Relaxed structures: AgAlO2

The amount of Ge in AgAlO2 was varied, by putting it in place of one Ag atom in cells of 28 and 16 atoms. In each cell the atoms and the lattice relaxed.

Ge substituting for Ag in AgAlO2 (R-3m), 14.3% Ge, spin-polarized, relaxed in r2SCAN (VASP):
{"group": "R-3", "cell": {"a": 7.591, "c": 18.481}, "sites": [["Ag", "18f", 0.0532, 0.2431, 0.6666], ["Al", "3b", 0, 0, 0.5], ["Al", "18f", 0.0477, 0.2379, 0.1671], ["Ge", "3a", 0, 0, 0], ["O", "6c", 0, 0, 0.1153], ["O", "18f", 0.0475, 0.238, 0.5518], ["O", "18f", 0.0478, 0.2385, 0.7813]]}

Ge substituting for Ag in AgAlO2 (R-3m), 14.3% Ge, spin-polarized, relaxed in PBEsol (GPAW):
{"group": "R-3", "cell": {"a": 7.615, "c": 18.422}, "sites": [["Ag", "18f", 0.053, 0.8093, 0.6665], ["Al", "3b", 0, 0, 0.5], ["Al", "18f", 0.0478, 0.81, 0.1673], ["Ge", "3a", 0, 0, 0], ["O", "6c", 0, 0, 0.1151], ["O", "18f", 0.0475, 0.8095, 0.5524], ["O", "18f", 0.0479, 0.809, 0.7806]]}

Ge substituting for Ag in AgAlO2 (R-3m), 14.3% Ge, spin-polarized, relaxed in LDA (VASP) (doubtful):
{"group": "R-3", "cell": {"a": 7.523, "c": 18.214}, "sites": [["Ag", "18f", 0.0526, 0.8096, 0.6664], ["Al", "3b", 0, 0, 0.5], ["Al", "18f", 0.0478, 0.81, 0.1674], ["Ge", "3a", 0, 0, 0], ["O", "6c", 0, 0, 0.1157], ["O", "18f", 0.0475, 0.8095, 0.5525], ["O", "18f", 0.048, 0.8087, 0.7804]]}

Ge substituting for Ag in AgAlO2 (R-3m), 14.3% Ge, spin-polarized, relaxed in HSE06 (VASP):
{"group": "R-3", "cell": {"a": 7.616, "c": 18.431}, "sites": [["Ag", "18f", 0.0536, 0.81, 0.6666], ["Al", "3b", 0, 0, 0.5], ["Al", "18f", 0.0477, 0.8097, 0.1672], ["Ge", "3a", 0, 0, 0], ["O", "6c", 0, 0, 0.1151], ["O", "18f", 0.0476, 0.8096, 0.5519], ["O", "18f", 0.0477, 0.8093, 0.7813]]}

Ge substituting for Ag in AgAlO2 (R-3m), 25% Ge, relaxed in r2SCAN (VASP):
{"group": "R-3m", "cell": {"a": 5.714, "c": 18.527}, "sites": [["Ag", "9e", 0, 0.5, 0], ["Al", "3b", 0, 0, 0.5], ["Al", "9d", 0, 0.5, 0.5], ["Ge", "3a", 0, 0, 0], ["O", "6c", 0, 0, 0.1151], ["O", "18h", 0.0003, 0.5002, 0.1147]]}

Ge substituting for Ag in AgAlO2 (R-3m), 25% Ge, relaxed in PBEsol (GPAW):
{"group": "R-3m", "cell": {"a": 5.733, "c": 18.488}, "sites": [["Ag", "9e", 0, 0.5, 0], ["Al", "3b", 0, 0, 0.5], ["Al", "9d", 0, 0.5, 0.5], ["Ge", "3a", 0, 0, 0], ["O", "6c", 0, 0, 0.1148], ["O", "18h", 0.0006, 0.5003, 0.114]]}

Ge substituting for Ag in AgAlO2 (R-3m), 25% Ge, relaxed in LDA (VASP):
{"group": "R-3m", "cell": {"a": 5.666, "c": 18.293}, "sites": [["Ag", "9e", 0, 0.5, 0], ["Al", "3b", 0, 0, 0.5], ["Al", "9d", 0, 0.5, 0.5], ["Ge", "3a", 0, 0, 0], ["O", "6c", 0, 0, 0.1152], ["O", "18h", 0.0008, 0.5004, 0.1138]]}

Ge substituting for Ag in AgAlO2 (R-3m), 25% Ge, relaxed in HSE06 (VASP):
{"group": "R-3m", "cell": {"a": 5.728, "c": 18.453}, "sites": [["Ag", "9e", 0, 0.5, 0], ["Al", "3b", 0, 0, 0.5], ["Al", "9d", 0, 0.5, 0.5], ["Ge", "3a", 0, 0, 0], ["O", "6c", 0, 0, 0.1152], ["O", "18h", 0.0005, 0.5003, 0.1144]]}
